Relaxed structures: In0.5625Ga0.4375As/In0.6875Al0.1875Ga0.125As on In0.625Al0.375As(001)

Each layer is strained to the substrate's lattice, and an alloy is one quasirandom cell.

Bulk In0.6875Al0.1875Ga0.125As, strained in its (001) plane (3 Al, 16 As, 2 Ga and 11 In atoms), relaxed in r2SCAN+rVV10:
32
Lattice="8.3835 0 0 0 8.3835 0 0 0 11.9418" pbc="T T T"
In 0.037 0.04 0.75
Al 0.036 4.156 0.739
In 4.158 4.157 0.748
In 4.153 0.045 0.753
As 6.39 4.177 2.122
As 1.996 4.097 2.238
As 6.286 0.005 2.268
As 2.095 0.104 2.384
In 6.303 2.147 3.755
Ga 2.078 2.155 3.761
In 2.079 6.24 3.759
In 6.304 6.228 3.759
As 0.096 2.197 5.226
As 4.096 2.203 5.199
As 0.01 6.189 5.341
As 4.18 6.184 5.311
In 0.036 0.036 6.717
In 4.149 0.035 6.718
Al 0.033 4.158 6.712
Ga 4.155 4.158 6.705
As 6.288 4.168 8.009
As 2.091 4.091 8.125
As 6.295 0.001 8.21
As 2.082 0.098 8.328
Al 2.08 2.149 9.674
In 6.308 2.147 9.677
In 2.078 6.231 9.676
In 6.312 6.22 9.675
As 4.092 2.11 11.079
As 0.104 2.209 11.167
As 4.186 6.284 11.198
As 0.016 6.181 11.287

A superlattice of the two layers (4 Al, 48 As, 14 Ga and 30 In atoms), relaxed in r2SCAN:
96
Lattice="8.3835 0 0 0 8.3835 0 0 0 35.4942" pbc="T T T"
In 4.192 0.004 0.785
In 8.377 0.004 0.838
Ga 4.188 4.196 0.766
In 8.376 4.19 0.771
As 6.189 4.168 2.238
As 2.187 4.274 2.201
As 6.269 0.024 2.401
As 2.107 8.291 2.366
Ga 6.262 6.233 3.649
In 2.112 2.147 3.741
Ga 6.259 2.153 3.704
Ga 2.115 6.225 3.687
As 4.2 6.191 5.043
As 8.369 6.18 5.01
As 8.26 2.196 5.141
As 4.306 2.189 5.179
Ga 4.229 4.232 6.538
Ga 8.34 4.228 6.525
In 4.23 8.34 6.557
In 8.332 8.34 6.552
As 2.095 4.198 7.829
As 2.1 0.006 8.041
As 6.283 4.299 7.953
As 6.27 8.279 8.168
In 2.124 2.168 9.506
In 6.266 2.16 9.515
In 2.121 6.227 9.497
Ga 6.267 6.225 9.5
As 8.277 6.25 10.891
As 0.004 2.114 11.024
As 4.304 6.172 10.998
As 4.195 2.208 11.129
Ga 4.237 4.235 12.533
In 8.344 4.23 12.532
In 4.238 8.339 12.518
In 8.337 8.328 12.475
As 2.193 4.309 13.916
As 2.075 8.259 13.992
As 6.198 4.204 14.054
As 6.311 8.373 14.133
In 2.094 2.115 15.367
Ga 6.287 2.119 15.427
Ga 2.1 6.26 15.407
Ga 6.287 6.265 15.465
As 4.277 2.078 16.81
As 0.029 6.184 16.82
As 4.167 6.303 16.775
As 8.299 2.197 16.855
Al 0 4.19 18.296
In 4.186 4.194 18.315
In 0.005 8.381 18.318
In 4.188 8.38 18.374
As 6.391 4.228 19.724
As 1.992 4.095 19.768
As 2.082 0.102 19.935
As 6.302 8.351 19.894
Ga 2.074 2.157 21.314
In 6.307 2.155 21.313
In 2.075 6.235 21.311
In 6.311 6.226 21.407
As 0.098 2.204 22.791
As 4.095 2.206 22.758
As 0.039 6.19 22.938
As 4.157 6.186 22.898
In 0.042 0.048 24.295
In 4.144 0.044 24.296
Al 0.039 4.155 24.288
Ga 4.15 4.155 24.279
As 6.292 4.168 25.577
As 2.09 4.087 25.7
As 6.296 0.001 25.786
As 2.082 0.1 25.913
Al 2.08 2.153 27.247
In 6.315 2.151 27.252
In 2.078 6.224 27.254
In 6.319 6.214 27.252
As 4.091 2.133 28.638
As 0.112 2.217 28.745
As 4.188 6.27 28.77
As 0.021 6.178 28.877
In 4.147 0.056 30.223
In 0.049 0.049 30.268
Al 0.044 4.151 30.275
In 4.15 4.153 30.284
As 6.39 4.148 31.648
As 6.266 0.034 31.735
As 1.997 4.095 31.799
As 2.124 0.11 31.886
In 6.284 6.255 33.197
Ga 2.097 2.131 33.307
In 6.283 2.122 33.297
In 2.101 6.267 33.292
As 0.096 2.079 34.735
As 4.097 2.202 34.79
As 4.226 6.188 34.822
As 8.349 6.308 34.771
